Relaxed structures from a DFT study of an adatom of O on the Se face on free-standing monolayer MoSSe (Janus 2H)

They can include metastable forms and reference structures, such as a clean host or a free molecule. Learned potentials proposed many of the starting structures, and made any amorphous part.

A slab (Mo36OS36Se36), relaxed in HSE06:
109
Lattice="19.289 0 0 -9.6445 16.7047 0 0 0 19" pbc="T T F"
O 8.037 15.777 7.149
Se 0.004 1.858 8.635
Se 3.215 1.856 8.635
Se 6.429 1.857 8.628
Se 9.645 1.857 8.628
Se 12.86 1.856 8.635
Se 16.07 1.858 8.635
Se -1.607 4.635 8.633
Se 1.609 4.641 8.628
Se 4.823 4.639 8.628
Se 8.037 4.64 8.628
Se 11.252 4.64 8.628
Se 14.466 4.641 8.628
Se -3.215 7.423 8.625
Se 0 7.423 8.625
Se 3.216 7.424 8.626
Se 6.431 7.424 8.628
Se 9.644 7.424 8.628
Se 12.859 7.424 8.627
Se -4.823 10.209 8.625
Se -1.607 10.208 8.625
Se 1.608 10.209 8.625
Se 4.822 10.207 8.628
Se 8.038 10.209 8.635
Se 11.252 10.207 8.629
Se -6.434 12.995 8.633
Se -3.216 12.993 8.625
Se 0.001 12.993 8.625
Se 3.219 12.995 8.633
Se 6.43 12.988 8.635
Se 9.645 12.988 8.635
Se -8.033 15.779 8.635
Se -4.821 15.777 8.628
Se -1.607 15.777 8.626
Se 1.606 15.777 8.628
Se 4.818 15.779 8.635
Se 8.038 15.777 8.785
Mo 0.045 0.026 10.341
Mo 6.431 0 10.31
Mo 9.643 0 10.31
Mo 16.029 0.026 10.341
Mo -1.607 2.782 10.322
Mo 1.606 2.792 10.317
Mo 4.824 2.785 10.313
Mo 8.037 2.784 10.31
Mo 11.25 2.785 10.313
Mo 14.469 2.791 10.317
Mo -3.216 5.57 10.311
Mo 0.002 5.57 10.311
Mo 3.216 5.569 10.31
Mo 6.43 5.568 10.31
Mo 9.645 5.568 10.311
Mo 12.859 5.569 10.31
Mo -4.821 8.353 10.308
Mo -1.607 8.352 10.307
Mo 1.607 8.353 10.308
Mo 4.822 8.351 10.31
Mo 8.037 8.35 10.313
Mo 11.253 8.351 10.31
Mo -6.428 11.134 10.311
Mo -3.215 11.136 10.307
Mo 0 11.136 10.307
Mo 3.214 11.134 10.311
Mo 6.423 11.134 10.317
Mo 9.652 11.134 10.318
Mo -8.038 13.921 10.322
Mo -4.819 13.921 10.311
Mo -1.607 13.92 10.308
Mo 1.605 13.921 10.311
Mo 4.824 13.921 10.322
Mo 8.037 13.869 10.341
Mo -6.424 16.699 10.317
Mo 3.209 16.699 10.317
S 0.007 1.881 11.85
S 3.218 1.858 11.828
S 6.431 1.856 11.827
S 9.643 1.856 11.827
S 12.856 1.858 11.829
S -1.607 4.646 11.827
S 1.61 4.648 11.829
S 4.823 4.642 11.827
S 8.037 4.64 11.826
S 11.251 4.642 11.827
S 14.465 4.648 11.829
S -3.214 7.427 11.825
S 0 7.427 11.824
S 3.214 7.425 11.825
S 6.429 7.423 11.827
S 9.646 7.423 11.827
S 12.861 7.425 11.825
S -4.82 10.207 11.825
S -1.607 10.208 11.822
S 1.605 10.207 11.825
S 4.817 10.202 11.829
S 8.037 10.205 11.829
S 11.258 10.202 11.829
S -6.424 12.989 11.828
S -3.212 12.991 11.825
S -0.002 12.991 11.825
S 3.21 12.99 11.828
S 6.412 12.974 11.85
S -4.814 15.774 11.829
S -1.607 15.775 11.825
S 1.599 15.775 11.829
S 8.037 15.777 11.818
S 16.067 1.881 11.85
S 9.662 12.974 11.851
S -8.012 15.771 11.85
S 4.797 15.771 11.85

A slab (Mo36OS36Se36, charge -1, net moment 1 μB), relaxed in r2SCAN+rVV10:
109
Lattice="19.4219 0 0 -9.7109 16.8198 0 0 0 19" pbc="T T F"
O 8.088 15.879 7.139
Se 0.002 1.872 8.633
Se 3.237 1.87 8.633
Se 6.473 1.871 8.627
Se 9.711 1.871 8.627
Se 12.947 1.87 8.633
Se 16.182 1.872 8.634
Se -1.619 4.669 8.631
Se 1.619 4.674 8.627
Se 4.856 4.673 8.626
Se 8.092 4.674 8.627
Se 11.329 4.673 8.627
Se 14.565 4.674 8.627
Se -3.237 7.476 8.624
Se 0 7.476 8.624
Se 3.237 7.477 8.625
Se 6.475 7.477 8.627
Se 9.71 7.477 8.626
Se 12.947 7.477 8.625
Se -4.856 10.281 8.623
Se -1.619 10.28 8.623
Se 1.619 10.281 8.623
Se 4.855 10.279 8.627
Se 8.092 10.281 8.633
Se 11.329 10.279 8.627
Se -6.478 13.086 8.631
Se -3.238 13.084 8.624
Se 0 13.084 8.624
Se 3.241 13.086 8.632
Se 6.474 13.08 8.633
Se 9.71 13.08 8.633
Se -8.09 15.888 8.632
Se -4.854 15.887 8.626
Se -1.619 15.887 8.624
Se 1.616 15.887 8.627
Se 4.851 15.888 8.633
Se 8.091 15.885 8.788
Mo 0.05 0.028 10.346
Mo 6.476 0.001 10.315
Mo 9.708 0.001 10.316
Mo 16.133 0.029 10.347
Mo -1.619 2.805 10.325
Mo 1.617 2.811 10.322
Mo 4.857 2.806 10.318
Mo 8.092 2.805 10.314
Mo 11.327 2.806 10.318
Mo 14.567 2.811 10.322
Mo -3.238 5.611 10.316
Mo 0 5.611 10.316
Mo 3.238 5.609 10.314
Mo 6.473 5.608 10.316
Mo 9.711 5.608 10.316
Mo 12.946 5.609 10.314
Mo -4.855 8.413 10.313
Mo -1.619 8.412 10.311
Mo 1.618 8.413 10.313
Mo 4.855 8.41 10.316
Mo 8.092 8.41 10.316
Mo 11.329 8.41 10.315
Mo -6.473 11.212 10.314
Mo -3.237 11.214 10.312
Mo 0 11.214 10.313
Mo 3.235 11.212 10.314
Mo 6.466 11.213 10.323
Mo 9.718 11.213 10.322
Mo -8.094 14.019 10.327
Mo -4.853 14.018 10.316
Mo -1.619 14.018 10.311
Mo 1.615 14.018 10.316
Mo 4.856 14.019 10.327
Mo 8.092 13.959 10.346
Mo -6.468 16.815 10.32
Mo 3.23 16.815 10.32
S 3.24 1.87 11.837
S 6.476 1.871 11.836
S 9.708 1.871 11.836
S 12.944 1.87 11.837
S -1.619 4.679 11.837
S 1.622 4.682 11.837
S 4.855 4.676 11.836
S 8.092 4.673 11.835
S 11.329 4.676 11.836
S 14.563 4.682 11.837
S -3.236 7.48 11.833
S -0.002 7.48 11.833
S 3.235 7.477 11.834
S 6.474 7.476 11.836
S 9.71 7.476 11.836
S 12.949 7.477 11.834
S -4.854 10.28 11.834
S -1.619 10.279 11.832
S 1.617 10.28 11.834
S 4.848 10.275 11.838
S 8.092 10.276 11.838
S 11.336 10.275 11.838
S -6.469 13.079 11.836
S -3.234 13.082 11.834
S -0.004 13.082 11.834
S 3.231 13.079 11.837
S -4.849 15.885 11.838
S -1.619 15.884 11.835
S 1.611 15.885 11.838
S 8.092 15.885 11.822
S 0.005 1.895 11.858
S 16.179 1.895 11.859
S 6.456 13.065 11.861
S 9.728 13.066 11.861
S -8.066 15.881 11.859
S 4.828 15.881 11.86

A slab (Mo36OS36Se36, charge -1, net moment 1 μB), relaxed in r2SCAN+rVV10:
109
Lattice="19.4219 0 0 -9.7109 16.8198 0 0 0 19" pbc="T T F"
O 8.087 15.877 7.139
Se 0.004 1.871 8.633
Se 3.239 1.868 8.633
Se 6.476 1.869 8.627
Se 9.713 1.87 8.627
Se 12.95 1.868 8.633
Se 16.184 1.87 8.634
Se -1.616 4.668 8.631
Se 1.622 4.673 8.627
Se 4.858 4.672 8.627
Se 8.095 4.672 8.627
Se 11.331 4.672 8.627
Se 14.568 4.672 8.627
Se -3.235 7.475 8.623
Se 0.002 7.475 8.624
Se 3.24 7.475 8.625
Se 6.477 7.476 8.627
Se 9.712 7.476 8.627
Se 12.949 7.475 8.625
Se -4.854 10.279 8.623
Se -1.617 10.278 8.623
Se 1.621 10.279 8.624
Se 4.857 10.278 8.627
Se 8.094 10.28 8.634
Se 11.332 10.278 8.627
Se -6.476 13.084 8.631
Se -3.235 13.082 8.623
Se 0.003 13.082 8.624
Se 3.242 13.084 8.632
Se 6.475 13.079 8.634
Se 9.713 13.079 8.633
Se -8.087 15.886 8.633
Se -4.851 15.885 8.626
Se -1.616 15.886 8.625
Se 1.618 15.885 8.627
Se 4.853 15.887 8.633
Se 8.091 15.884 8.787
Mo 0.052 0.027 10.346
Mo 6.478 -0.001 10.315
Mo 9.711 -0.001 10.316
Mo 16.135 0.027 10.347
Mo -1.617 2.804 10.325
Mo 1.619 2.81 10.321
Mo 4.859 2.805 10.318
Mo 8.095 2.803 10.314
Mo 11.33 2.805 10.318
Mo 14.569 2.809 10.323
Mo -3.235 5.609 10.315
Mo 0.003 5.609 10.316
Mo 3.24 5.608 10.314
Mo 6.476 5.607 10.315
Mo 9.713 5.607 10.316
Mo 12.949 5.608 10.314
Mo -4.852 8.411 10.313
Mo -1.617 8.41 10.311
Mo 1.62 8.411 10.313
Mo 4.857 8.408 10.316
Mo 8.095 8.408 10.316
Mo 11.332 8.409 10.315
Mo -6.47 11.211 10.314
Mo -3.235 11.212 10.312
Mo 0.002 11.213 10.313
Mo 3.237 11.21 10.314
Mo 6.469 11.211 10.323
Mo 9.72 11.211 10.323
Mo -8.091 14.017 10.327
Mo -4.851 14.016 10.316
Mo -1.616 14.016 10.311
Mo 1.617 14.017 10.316
Mo 4.858 14.018 10.328
Mo 8.094 13.958 10.346
Mo -6.466 16.814 10.32
Mo 3.233 16.814 10.321
S 3.242 1.868 11.837
S 6.479 1.869 11.836
S 9.711 1.87 11.836
S 12.946 1.869 11.838
S -1.617 4.678 11.837
S 1.624 4.68 11.837
S 4.857 4.674 11.836
S 8.094 4.671 11.835
S 11.332 4.674 11.836
S 14.566 4.681 11.838
S -3.234 7.478 11.834
S 0.001 7.479 11.834
S 3.237 7.475 11.834
S 6.477 7.474 11.836
S 9.713 7.475 11.836
S 12.951 7.475 11.834
S -4.852 10.278 11.834
S -1.617 10.277 11.832
S 1.619 10.278 11.834
S 4.851 10.274 11.839
S 8.094 10.274 11.838
S 11.339 10.273 11.838
S -6.467 13.077 11.837
S -3.232 13.08 11.833
S -0.001 13.081 11.834
S 3.233 13.077 11.837
S -4.846 15.884 11.838
S -1.617 15.882 11.835
S 1.613 15.883 11.839
S 8.094 15.884 11.823
S 0.008 1.893 11.858
S 16.181 1.894 11.859
S 6.458 13.064 11.861
S 9.73 13.065 11.86
S -8.064 15.879 11.859
S 4.83 15.879 11.861

A slab (Mo36OS36Se36, charge -1, net moment 1 μB), relaxed in r2SCAN+rVV10:
109
Lattice="19.4219 0 0 -9.7109 16.8198 0 0 0 19" pbc="T T F"
O 8.085 15.886 7.139
Se 0.003 1.871 8.632
Se 3.237 1.869 8.633
Se 6.475 1.869 8.626
Se 9.712 1.869 8.626
Se 12.949 1.868 8.633
Se 16.183 1.87 8.633
Se -1.618 4.667 8.631
Se 1.62 4.673 8.626
Se 4.857 4.671 8.626
Se 8.093 4.672 8.626
Se 11.33 4.67 8.626
Se 14.566 4.672 8.627
Se -3.236 7.474 8.623
Se 0 7.474 8.623
Se 3.238 7.475 8.624
Se 6.475 7.475 8.626
Se 9.711 7.475 8.626
Se 12.948 7.474 8.625
Se -4.855 10.278 8.623
Se -1.618 10.278 8.623
Se 1.62 10.279 8.623
Se 4.855 10.276 8.626
Se 8.092 10.278 8.633
Se 11.33 10.277 8.627
Se -6.477 13.084 8.631
Se -3.237 13.082 8.623
Se 0.002 13.082 8.623
Se 3.242 13.084 8.631
Se 6.474 13.077 8.633
Se 9.711 13.078 8.633
Se -8.09 15.886 8.633
Se -4.854 15.885 8.627
Se -1.618 15.885 8.625
Se 1.618 15.885 8.627
Se 4.853 15.886 8.633
Se 8.091 15.885 8.787
Mo 0.049 0.03 10.346
Mo 6.476 0 10.313
Mo 9.71 0 10.315
Mo 16.134 0.029 10.346
Mo -1.618 2.801 10.327
Mo 1.617 2.811 10.32
Mo 4.858 2.804 10.317
Mo 8.093 2.802 10.315
Mo 11.329 2.803 10.316
Mo 14.569 2.81 10.323
Mo -3.238 5.609 10.314
Mo 0.002 5.608 10.315
Mo 3.238 5.608 10.315
Mo 6.475 5.606 10.314
Mo 9.712 5.606 10.315
Mo 12.948 5.607 10.315
Mo -4.853 8.409 10.313
Mo -1.618 8.409 10.312
Mo 1.619 8.41 10.311
Mo 4.854 8.408 10.315
Mo 8.093 8.407 10.317
Mo 11.33 8.408 10.313
Mo -6.472 11.211 10.315
Mo -3.236 11.212 10.31
Mo 0 11.213 10.312
Mo 3.236 11.21 10.315
Mo 6.466 11.21 10.32
Mo 9.717 11.21 10.322
Mo -8.092 14.016 10.324
Mo -4.852 14.015 10.315
Mo -1.617 14.015 10.312
Mo 1.616 14.016 10.314
Mo 4.858 14.017 10.327
Mo 8.091 13.958 10.346
Mo -6.469 16.815 10.321
Mo 3.232 16.814 10.322
S 3.239 1.871 11.837
S 6.477 1.867 11.836
S 9.711 1.869 11.836
S 12.945 1.87 11.838
S -1.619 4.679 11.836
S 1.622 4.679 11.838
S 4.858 4.674 11.835
S 8.092 4.672 11.835
S 11.329 4.671 11.836
S 14.566 4.68 11.838
S -3.236 7.476 11.834
S 0.001 7.478 11.833
S 3.235 7.476 11.834
S 6.474 7.472 11.836
S 9.714 7.474 11.836
S 12.949 7.476 11.834
S -4.851 10.278 11.833
S -1.619 10.279 11.832
S 1.617 10.276 11.833
S 4.851 10.273 11.838
S 8.091 10.275 11.837
S 11.336 10.271 11.837
S -6.469 13.079 11.836
S -3.234 13.079 11.833
S 0 13.081 11.834
S 3.231 13.079 11.836
S -4.846 15.884 11.837
S -1.619 15.884 11.834
S 1.611 15.881 11.838
S 8.091 15.885 11.822
S 0.009 1.895 11.859
S 16.179 1.892 11.861
S 6.456 13.061 11.86
S 9.73 13.064 11.859
S -8.068 15.877 11.858
S 4.832 15.878 11.861

A slab (Mo36OS36Se36, charge -2), relaxed in r2SCAN+rVV10:
109
Lattice="19.4219 0 0 -9.7109 16.8198 0 0 0 19" pbc="T T F"
O 9.206 15.243 7.03
Se 8.244 15.799 8.34
Se -0.028 1.867 8.668
Se 3.23 1.858 8.682
Se 6.475 1.865 8.697
Se 9.721 1.867 8.711
Se 12.963 1.861 8.737
Se -1.631 4.659 8.701
Se 1.607 4.668 8.683
Se 4.853 4.669 8.687
Se 8.096 4.67 8.698
Se 11.336 4.665 8.711
Se 14.573 4.654 8.713
Se -3.237 7.468 8.697
Se -0.004 7.474 8.685
Se 3.235 7.477 8.683
Se 6.476 7.48 8.687
Se 9.715 7.477 8.697
Se 12.953 7.469 8.7
Se -4.849 10.274 8.689
Se -1.615 10.277 8.688
Se 1.618 10.283 8.685
Se 4.854 10.292 8.683
Se 8.099 10.291 8.683
Se 11.337 10.277 8.687
Se -6.465 13.078 8.674
Se -3.229 13.079 8.689
Se 0.007 13.087 8.697
Se 3.243 13.1 8.701
Se 6.462 13.107 8.668
Se 9.719 13.068 8.663
Se -8.076 15.886 8.663
Se -4.85 15.88 8.687
Se -1.61 15.885 8.7
Se 1.638 15.889 8.713
Se 16.192 1.804 8.751
Se 4.915 15.912 8.751
Mo 8.109 14.064 10.317
Mo 9.679 16.782 10.317
Mo 1.611 2.793 10.363
Mo 4.848 2.801 10.377
Mo 8.09 2.802 10.39
Mo 11.33 2.803 10.408
Mo 14.572 2.81 10.425
Mo 17.792 2.805 10.398
Mo -3.235 5.61 10.396
Mo -0.005 5.611 10.378
Mo 3.231 5.606 10.371
Mo 6.47 5.609 10.378
Mo 9.711 5.61 10.39
Mo 12.953 5.609 10.397
Mo -4.85 8.411 10.385
Mo -1.617 8.411 10.38
Mo 1.616 8.412 10.373
Mo 4.853 8.416 10.371
Mo 8.091 8.419 10.377
Mo 11.336 8.413 10.384
Mo -6.465 11.213 10.374
Mo -3.231 11.21 10.379
Mo 0 11.211 10.38
Mo 3.231 11.216 10.378
Mo 6.479 11.225 10.363
Mo 9.722 11.209 10.377
Mo -8.087 14.014 10.353
Mo -4.85 14.01 10.374
Mo -1.617 14.012 10.385
Mo 1.617 14.013 10.396
Mo 4.849 14.026 10.398
Mo -6.464 16.813 10.377
Mo -3.236 16.813 10.384
Mo 0.001 16.815 10.397
Mo 3.234 16.812 10.425
Mo 16.171 0.008 10.531
S -0.001 1.838 11.875
S 3.223 1.864 11.894
S 6.464 1.866 11.903
S 9.703 1.867 11.919
S 12.945 1.871 11.938
S -1.61 4.678 11.914
S 1.612 4.662 11.889
S 4.847 4.673 11.896
S 8.086 4.677 11.906
S 11.328 4.681 11.919
S 14.57 4.689 11.93
S -3.231 7.483 11.91
S 0.003 7.478 11.9
S 3.235 7.477 11.893
S 6.47 7.483 11.896
S 9.709 7.487 11.903
S 12.952 7.484 11.911
S -4.851 10.283 11.902
S -1.616 10.278 11.903
S 1.618 10.275 11.9
S 4.862 10.29 11.889
S 8.09 10.294 11.894
S 11.34 10.287 11.903
S -6.477 13.084 11.89
S -3.238 13.077 11.902
S -0.004 13.074 11.91
S 3.236 13.072 11.914
S 6.5 13.099 11.874
S 9.706 13.106 11.866
S -8.115 15.878 11.866
S -4.857 15.872 11.902
S -1.623 15.878 11.911
S 1.606 15.875 11.93
S 8.123 15.868 11.903
S 16.192 1.905 11.97
S 4.828 15.861 11.97

A slab (Mo36OS36Se36, charge -2), relaxed in r2SCAN+rVV10:
109
Lattice="19.4219 0 0 -9.7109 16.8198 0 0 0 19" pbc="T T F"
O 8.098 15.881 7.139
Se 0.008 1.869 8.638
Se 3.241 1.865 8.642
Se 6.478 1.866 8.637
Se 9.715 1.866 8.636
Se 12.951 1.865 8.641
Se 16.186 1.869 8.638
Se -1.614 4.665 8.639
Se 1.624 4.67 8.636
Se 4.86 4.667 8.637
Se 8.097 4.668 8.637
Se 11.333 4.668 8.636
Se 14.569 4.67 8.636
Se -3.233 7.471 8.633
Se 0.004 7.471 8.633
Se 3.242 7.471 8.635
Se 6.479 7.471 8.637
Se 9.714 7.471 8.637
Se 12.951 7.471 8.635
Se -4.852 10.275 8.633
Se -1.614 10.275 8.633
Se 1.623 10.275 8.633
Se 4.859 10.273 8.636
Se 8.096 10.274 8.642
Se 11.334 10.273 8.636
Se -6.472 13.079 8.64
Se -3.233 13.078 8.633
Se 0.004 13.078 8.633
Se 3.244 13.079 8.639
Se 6.476 13.073 8.638
Se 9.717 13.073 8.639
Se -8.083 15.882 8.638
Se -4.849 15.882 8.636
Se -1.615 15.882 8.635
Se 1.62 15.881 8.636
Se 4.854 15.882 8.638
Se 8.097 15.881 8.791
Mo 0.058 0.027 10.347
Mo 16.136 0.026 10.347
Mo -1.614 2.798 10.33
Mo 1.621 2.806 10.327
Mo 4.861 2.8 10.325
Mo 8.096 2.799 10.323
Mo 11.332 2.8 10.325
Mo 14.572 2.806 10.327
Mo -3.233 5.606 10.322
Mo 0.005 5.605 10.322
Mo 3.243 5.605 10.323
Mo 6.478 5.603 10.324
Mo 9.716 5.603 10.324
Mo 12.951 5.604 10.322
Mo -4.851 8.406 10.32
Mo -1.614 8.406 10.32
Mo 1.622 8.406 10.32
Mo 4.859 8.404 10.323
Mo 8.097 8.404 10.325
Mo 11.334 8.404 10.323
Mo -6.467 11.207 10.322
Mo -3.233 11.209 10.32
Mo 0.004 11.209 10.32
Mo 3.239 11.207 10.322
Mo 6.471 11.207 10.328
Mo 9.722 11.207 10.328
Mo -8.089 14.013 10.331
Mo -4.849 14.011 10.323
Mo -1.614 14.012 10.32
Mo 1.62 14.011 10.322
Mo 4.86 14.013 10.331
Mo 8.097 13.95 10.348
Mo -6.465 16.811 10.327
Mo -3.231 16.816 10.323
Mo 0.002 16.816 10.323
Mo 3.236 16.811 10.327
S 3.243 1.866 11.841
S 6.479 1.865 11.842
S 9.714 1.865 11.841
S 12.95 1.866 11.841
S -1.614 4.674 11.84
S 1.625 4.676 11.842
S 4.86 4.669 11.842
S 8.097 4.668 11.841
S 11.333 4.669 11.841
S 14.569 4.675 11.842
S -3.233 7.474 11.839
S 0.004 7.474 11.839
S 3.239 7.472 11.84
S 6.477 7.47 11.842
S 9.716 7.47 11.842
S 12.954 7.472 11.84
S -4.849 10.274 11.839
S -1.614 10.275 11.837
S 1.62 10.274 11.839
S 4.854 10.269 11.842
S 8.096 10.272 11.842
S 11.339 10.269 11.842
S -6.465 13.075 11.841
S -3.231 13.076 11.839
S 0.002 13.077 11.839
S 3.236 13.075 11.841
S -4.844 15.879 11.842
S -1.614 15.879 11.84
S 1.615 15.879 11.842
S 8.097 15.881 11.817
S 0.01 1.889 11.861
S 16.182 1.889 11.861
S 6.46 13.06 11.861
S 9.733 13.061 11.861
S -8.064 15.875 11.861
S 4.835 15.875 11.861

A slab (Mo36OS36Se36, charge -2, net moment 2 μB), relaxed in r2SCAN+rVV10:
109
Lattice="19.4219 0 0 -9.7109 16.8198 0 0 0 19" pbc="T T F"
O 8.097 15.884 7.14
Se 0.006 1.874 8.637
Se 3.24 1.869 8.639
Se 6.476 1.87 8.633
Se 9.714 1.87 8.633
Se 12.95 1.87 8.639
Se 16.185 1.874 8.637
Se -1.616 4.669 8.637
Se 1.622 4.675 8.633
Se 4.859 4.672 8.633
Se 8.095 4.673 8.634
Se 11.332 4.672 8.633
Se 14.568 4.674 8.633
Se -3.234 7.476 8.63
Se 0.003 7.476 8.63
Se 3.24 7.476 8.631
Se 6.478 7.476 8.633
Se 9.713 7.476 8.633
Se 12.95 7.476 8.632
Se -4.853 10.279 8.63
Se -1.616 10.279 8.63
Se 1.621 10.279 8.63
Se 4.857 10.277 8.633
Se 8.095 10.279 8.639
Se 11.333 10.277 8.633
Se -6.474 13.084 8.637
Se -3.234 13.082 8.63
Se 0.003 13.082 8.63
Se 3.243 13.084 8.637
Se 6.474 13.078 8.637
Se 9.716 13.078 8.637
Se -8.084 15.886 8.637
Se -4.851 15.886 8.633
Se -1.616 15.886 8.631
Se 1.619 15.886 8.633
Se 4.853 15.886 8.637
Se 8.096 15.885 8.793
Mo 0.058 0.032 10.346
Mo 6.479 0.001 10.32
Mo 9.711 0 10.32
Mo 16.134 0.031 10.346
Mo -1.615 2.803 10.329
Mo 1.619 2.811 10.325
Mo 4.86 2.805 10.322
Mo 8.095 2.803 10.32
Mo 11.331 2.805 10.322
Mo 14.57 2.811 10.325
Mo -3.234 5.611 10.32
Mo 0.003 5.61 10.32
Mo 3.241 5.609 10.32
Mo 6.476 5.607 10.32
Mo 9.714 5.608 10.32
Mo 12.949 5.609 10.32
Mo -4.851 8.411 10.317
Mo -1.616 8.41 10.317
Mo 1.621 8.411 10.317
Mo 4.857 8.408 10.32
Mo 8.096 8.408 10.322
Mo 11.333 8.408 10.32
Mo -6.468 11.212 10.32
Mo -3.234 11.213 10.317
Mo 0.003 11.214 10.317
Mo 3.237 11.212 10.32
Mo 6.469 11.212 10.325
Mo 9.721 11.211 10.326
Mo -8.09 14.017 10.329
Mo -4.85 14.015 10.32
Mo -1.615 14.016 10.317
Mo 1.618 14.015 10.32
Mo 4.859 14.017 10.329
Mo 8.095 13.953 10.346
Mo -6.466 16.815 10.325
Mo 3.234 16.816 10.325
S 3.242 1.871 11.838
S 6.478 1.869 11.839
S 9.712 1.869 11.838
S 12.948 1.871 11.839
S -1.616 4.679 11.838
S 1.623 4.681 11.84
S 4.859 4.674 11.838
S 8.095 4.673 11.838
S 11.332 4.674 11.839
S 14.567 4.681 11.84
S -3.234 7.479 11.836
S 0.002 7.479 11.836
S 3.238 7.477 11.837
S 6.476 7.475 11.838
S 9.715 7.475 11.839
S 12.952 7.477 11.837
S -4.85 10.278 11.836
S -1.616 10.279 11.834
S 1.619 10.278 11.836
S 4.852 10.274 11.84
S 8.095 10.276 11.839
S 11.338 10.274 11.84
S -6.466 13.08 11.838
S -3.232 13.081 11.836
S 0.001 13.081 11.836
S 3.235 13.08 11.838
S -4.845 15.883 11.84
S -1.616 15.884 11.837
S 1.613 15.883 11.84
S 8.096 15.886 11.814
S 0.009 1.894 11.86
S 16.181 1.894 11.86
S 6.458 13.064 11.86
S 9.732 13.065 11.86
S -8.065 15.879 11.86
S 4.834 15.879 11.86

A slab (Mo36OS36Se36, charge -2), relaxed in r2SCAN+rVV10:
109
Lattice="19.4219 0 0 -9.7109 16.8198 0 0 0 19" pbc="T T F"
O 8.082 15.877 6.943
Se 8.094 15.885 8.626
Se 0.001 1.864 8.744
Se 16.187 1.865 8.744
Se 6.482 13.086 8.743
Se 9.71 13.084 8.745
Se -8.094 15.887 8.744
Se 4.864 15.889 8.744
Se 3.238 1.868 8.755
Se 6.475 1.869 8.755
Se 9.716 1.87 8.755
Se 12.952 1.87 8.755
Se -1.615 4.66 8.751
Se 1.616 4.671 8.753
Se 4.858 4.671 8.755
Se 8.096 4.673 8.758
Se 11.334 4.672 8.755
Se 14.576 4.672 8.752
Se -3.231 7.476 8.755
Se 0.002 7.476 8.755
Se 3.24 7.477 8.757
Se 6.479 7.478 8.755
Se 9.714 7.478 8.755
Se 12.953 7.477 8.757
Se -4.851 10.281 8.755
Se -1.614 10.28 8.756
Se 1.622 10.281 8.755
Se 4.858 10.286 8.752
Se 8.097 10.28 8.755
Se 11.336 10.285 8.752
Se -6.481 13.089 8.751
Se -3.234 13.081 8.755
Se 0.005 13.082 8.755
Se 3.253 13.09 8.751
Se -4.856 15.881 8.753
Se -1.615 15.885 8.757
Se 1.627 15.882 8.752
Mo 3.251 0.008 10.444
Mo 12.939 0.01 10.443
Mo -1.616 2.799 10.441
Mo 1.634 2.808 10.444
Mo 4.858 2.803 10.447
Mo 8.096 2.801 10.445
Mo 11.333 2.804 10.447
Mo 14.555 2.812 10.444
Mo -3.229 5.608 10.445
Mo -0.001 5.608 10.445
Mo 3.235 5.609 10.445
Mo 6.475 5.608 10.445
Mo 9.717 5.609 10.445
Mo 12.957 5.61 10.446
Mo -4.849 8.412 10.446
Mo -1.615 8.412 10.445
Mo 1.62 8.412 10.445
Mo 4.855 8.415 10.445
Mo 8.096 8.411 10.447
Mo 11.338 8.414 10.446
Mo -6.467 11.218 10.445
Mo -3.232 11.213 10.445
Mo 0.003 11.213 10.445
Mo 3.238 11.218 10.445
Mo 6.48 11.2 10.443
Mo 9.714 11.198 10.444
Mo -8.093 14.019 10.441
Mo -4.853 14.012 10.445
Mo -1.615 14.014 10.445
Mo 1.624 14.013 10.445
Mo 4.865 14.021 10.442
Mo 8.097 14.115 10.432
Mo -3.235 16.815 10.445
Mo 0.005 16.815 10.445
Mo 6.563 16.772 10.432
Mo 9.628 16.771 10.433
S -0.003 1.845 11.948
S 16.191 1.846 11.947
S 6.498 13.099 11.947
S 9.696 13.097 11.947
S -8.113 15.893 11.948
S 4.883 15.896 11.947
S 3.238 1.868 11.968
S 6.477 1.866 11.967
S 9.715 1.866 11.967
S 12.952 1.869 11.968
S -1.615 4.663 11.966
S 1.616 4.673 11.968
S 4.855 4.674 11.967
S 8.096 4.673 11.966
S 11.337 4.675 11.967
S 14.575 4.674 11.969
S -3.231 7.477 11.968
S 0.002 7.477 11.968
S 3.237 7.479 11.968
S 6.474 7.478 11.967
S 9.718 7.479 11.967
S 12.956 7.479 11.969
S -4.85 10.281 11.968
S -1.614 10.28 11.969
S 1.621 10.281 11.968
S 4.856 10.284 11.968
S 8.096 10.28 11.968
S 11.337 10.283 11.969
S -6.479 13.087 11.967
S -3.233 13.08 11.968
S 0.004 13.081 11.968
S 3.25 13.088 11.966
S -4.854 15.881 11.968
S -1.615 15.882 11.968
S 1.625 15.881 11.968
S 8.095 15.886 12.057
